Relaxed crystal structures

Nb3MoC3H (P4/mmm), relaxed in r2SCAN:
{"group": "P4/mmm", "cell": {"a": 4.408, "c": 4.421}, "sites": [["Nb", "2f", 0, 0.5, 0], ["Nb", "1d", 0.5, 0.5, 0.5], ["Mo", "1b", 0, 0, 0.5], ["C", "1c", 0.5, 0.5, 0], ["C", "2e", 0, 0.5, 0.5], ["H", "1a", 0, 0, 0]]}

ScMoC2 (P63/mmc), relaxed in r2SCAN:
{"group": "P6_3/mmc", "cell": {"a": 3.12, "c": 21.006}, "sites": [["Sc", "4f", "1/3", "2/3", 0.6263], ["Mo", "2a", 0, 0, 0], ["Mo", "2c", "1/3", "2/3", 0.25], ["C", "4f", "1/3", "2/3", 0.0575], ["C", "4e", 0, 0, 0.1919]]}

LuMoC2 (P63/mmc), relaxed in PBEsol:
{"group": "P6_3/mmc", "cell": {"a": 3.176, "c": 10.594}, "sites": [["Lu", "2a", 0, 0, 0], ["Mo", "2d", "1/3", "2/3", 0.75], ["C", "4f", "1/3", "2/3", 0.1404]]}

LuMoC2 (P63/mmc), relaxed in r2SCAN:
{"group": "P6_3/mmc", "cell": {"a": 3.203, "c": 10.704}, "sites": [["Lu", "2a", 0, 0, 0], ["Mo", "2d", "1/3", "2/3", 0.75], ["C", "4f", "1/3", "2/3", 0.1407]]}

LuScMo2C4 (P-3m1), relaxed in r2SCAN:
{"group": "P-3m1", "cell": {"a": 3.166, "c": 10.584}, "sites": [["Sc", "1a", 0, 0, 0], ["Lu", "1b", 0, 0, 0.5], ["Mo", "2d", "1/3", "2/3", 0.7557], ["C", "2d", "1/3", "2/3", 0.1329], ["C", "2d", "1/3", "2/3", 0.3571]]}

LuSc3Mo4C8 (P-3m1), relaxed in r2SCAN:
{"group": "P-3m1", "cell": {"a": 3.145, "c": 21.073}, "sites": [["Lu", "1a", 0, 0, 0], ["Sc", "2c", 0, 0, 0.2527], ["Sc", "1b", 0, 0, 0.5], ["Mo", "2d", "1/3", "2/3", 0.871], ["Mo", "2d", "1/3", "2/3", 0.3763], ["C", "2d", "1/3", "2/3", 0.072], ["C", "2d", "1/3", "2/3", 0.1855], ["C", "2d", "1/3", "2/3", 0.6807], ["C", "2d", "1/3", "2/3", 0.5669]]}

LuSc3Mo4C8 (R-3m), relaxed in r2SCAN:
{"group": "R-3m", "cell": {"a": 3.137, "c": 63.609}, "sites": [["Lu", "3a", 0, 0, 0], ["Sc", "6c", 0, 0, 0.2492], ["Sc", "3b", 0, 0, 0.5], ["Mo", "6c", 0, 0, 0.1254], ["Mo", "6c", 0, 0, 0.3763], ["C", "6c", 0, 0, 0.0621], ["C", "6c", 0, 0, 0.1887], ["C", "6c", 0, 0, 0.3096], ["C", "6c", 0, 0, 0.4396]]}

LuSc3Mo4C8 (P3m1), relaxed in r2SCAN:
{"group": "P3m1", "cell": {"a": 3.14, "c": 21.127}, "sites": [["Mo", "1a", 0, 0, 0], ["C", "1b", "1/3", "2/3", 0.0571], ["Lu", "1c", "2/3", "1/3", 0.1304], ["C", "1a", 0, 0, 0.2006], ["Mo", "1b", "1/3", "2/3", 0.2579], ["C", "1a", 0, 0, 0.3149], ["Sc", "1c", "2/3", "1/3", 0.3801], ["C", "1b", "1/3", "2/3", 0.4482], ["Mo", "1a", 0, 0, 0.5051], ["C", "1c", "2/3", "1/3", 0.562], ["Sc", "1b", "1/3", "2/3", 0.6301], ["C", "1a", 0, 0, 0.6952], ["Mo", "1c", "2/3", "1/3", 0.7524], ["C", "1a", 0, 0, 0.8098], ["Sc", "1b", "1/3", "2/3", 0.8749], ["C", "1c", "2/3", "1/3", 0.9431]]}
